Relaxed crystal structures

K3SbO (P3m1), relaxed in r2SCAN+rVV10:
{"group": "P3m1", "cell": {"a": 6.111, "c": 14.616}, "sites": [["Sb", "1a", 0, 0, 0.983], ["K", "1a", 0, 0, 0.2005], ["K", "1a", 0, 0, 0.4319], ["K", "1a", 0, 0, 0.7137], ["K", "1b", "1/3", "2/3", 0.0837], ["Sb", "1b", "1/3", "2/3", 0.3345], ["K", "1b", "1/3", "2/3", 0.5719], ["K", "1b", "1/3", "2/3", 0.8079], ["K", "1c", "2/3", "1/3", 0.9324], ["K", "1c", "2/3", "1/3", 0.1655], ["K", "1c", "2/3", "1/3", 0.4167], ["Sb", "1c", "2/3", "1/3", 0.6794], ["O", "3d", 0.844, 0.156, 0.0491]]}

K3BiO (Cm), relaxed in r2SCAN+rVV10:
{"group": "Cm", "cell": {"a": 10.292, "b": 18.212, "c": 6.007, "beta": 123.46}, "sites": [["K", "2a", 0, 0, 0], ["K", "2a", 0.2645, 0, 0.7232], ["K", "2a", 0.5336, 0, 0.5452], ["K", "4b", 0.0139, 0.3525, 0.114], ["K", "4b", 0.2736, 0.3133, 0.835], ["K", "4b", 0.497, 0.3254, 0.5973], ["Bi", "2a", 0.7827, 0, 0.3259], ["Bi", "4b", 0.2399, 0.1656, 0.3277], ["O", "2a", 0.5516, 0, 0.0331], ["O", "4b", 0.2781, 0.4173, 0.5537]]}

Cs3BiO (Cm), relaxed in r2SCAN+rVV10:
{"group": "Cm", "cell": {"a": 11.269, "b": 19.699, "c": 6.526, "beta": 124.56}, "sites": [["Cs", "2a", 0, 0, 0], ["Cs", "2a", 0.2574, 0, 0.7313], ["Cs", "2a", 0.5233, 0, 0.529], ["Cs", "4b", 0.0097, 0.3455, 0.0856], ["Cs", "4b", 0.2662, 0.32, 0.8147], ["Cs", "4b", 0.5001, 0.3288, 0.5737], ["Bi", "2a", 0.7655, 0, 0.3037], ["Bi", "4b", 0.247, 0.1657, 0.3159], ["O", "2a", 0.5484, 0, 0.0402], ["O", "4b", 0.2751, 0.4222, 0.5221]]}

Rb3BiO (Cm), relaxed in r2SCAN+rVV10:
{"group": "Cm", "cell": {"a": 10.773, "b": 18.966, "c": 6.26, "beta": 123.88}, "sites": [["Rb", "2a", 0, 0, 0], ["Rb", "2a", 0.2619, 0, 0.7261], ["Rb", "2a", 0.5292, 0, 0.5378], ["Rb", "4b", 0.0122, 0.35, 0.1025], ["Rb", "4b", 0.2702, 0.3154, 0.8263], ["Rb", "4b", 0.4981, 0.327, 0.5881], ["Bi", "2a", 0.775, 0, 0.3191], ["Bi", "4b", 0.2428, 0.1657, 0.3237], ["O", "2a", 0.552, 0, 0.0386], ["O", "4b", 0.2764, 0.4196, 0.5405]]}

Cs3BiO (Cm), relaxed in r2SCAN+rVV10:
{"group": "Cm", "cell": {"a": 28.455, "b": 6.609, "c": 6.568, "beta": 104.37}, "sites": [["Bi", "2a", 0.993, 0, 0.953], ["Bi", "2a", 0.6663, 0, 0.6162], ["Bi", "2a", 0.3328, 0, 0.3187], ["Cs", "2a", 0.4996, 0, 0.4822], ["Cs", "2a", 0.1627, 0, 0.0944], ["Cs", "2a", 0.82, 0, 0.7477], ["Cs", "2a", 0.078, 0, 0.5026], ["Cs", "2a", 0.5757, 0, 0.0647], ["Cs", "2a", 0.9156, 0, 0.3456], ["Cs", "2a", 0.4145, 0, 0.925], ["Cs", "2a", 0.2451, 0, 0.7052], ["Cs", "2a", 0.744, 0, 0.1877], ["O", "4b", 0.9914, 0.2291, 0.1613], ["O", "2a", 0.0649, 0, 0.9617]]}

K3SbO (Cm), relaxed in r2SCAN+rVV10:
{"group": "Cm", "cell": {"a": 10.214, "b": 17.934, "c": 5.906, "beta": 123.78}, "sites": [["K", "2a", 0, 0, 0], ["K", "2a", 0.2603, 0, 0.7159], ["K", "2a", 0.5263, 0, 0.5317], ["K", "4b", 0.0126, 0.3494, 0.0941], ["K", "4b", 0.2744, 0.3129, 0.8221], ["K", "4b", 0.4997, 0.3274, 0.5802], ["Sb", "2a", 0.7741, 0, 0.3155], ["Sb", "4b", 0.2442, 0.1662, 0.3147], ["O", "2a", 0.5534, 0, 0.0289], ["O", "4b", 0.277, 0.419, 0.535]]}

K3BiO (C2/m), relaxed in r2SCAN+rVV10:
{"group": "C2/m", "cell": {"a": 10.616, "b": 18.612, "c": 10.549, "beta": 89.95}, "sites": [["Bi", "4i", 0.1475, 0, 0.1814], ["Bi", "8j", 0.1652, 0.3326, 0.2555], ["O", "4i", 0.9998, 0, 0.3084], ["O", "8j", 0.2443, 0.0819, 0.2664], ["K", "4i", 0.4626, 0, 0.2757], ["K", "8j", 0.0118, 0.1542, 0.2844], ["K", "4i", 0.1717, 0, 0.5026], ["K", "4i", 0.2032, 0, 0.8332], ["K", "8j", 0.3446, 0.1775, 0.4088], ["K", "8j", 0.3395, 0.1748, 0.0905]]}

K3BiO (P21/m), relaxed in r2SCAN+rVV10:
{"group": "P2_1/m", "cell": {"a": 10.188, "b": 18.306, "c": 6.045, "beta": 123.38}, "sites": [["K", "2e", -0.0045, 0.75, 0.6495], ["K", "2e", 0.2641, 0.75, 0.3719], ["K", "2e", 0.5311, 0.75, 0.1909], ["K", "4f", 0.511, 0.8963, 0.748], ["K", "4f", 0.7175, 0.9368, 0.4194], ["K", "4f", 0.9961, 0.9233, 0.2514], ["Bi", "2e", 0.7849, 0.75, 0.9798], ["Bi", "4f", 0.252, 0.9143, 0.9971], ["O", "2e", 0.5546, 0.75, 0.6758], ["O", "4f", 0.7726, 0.8324, 0.1984]]}
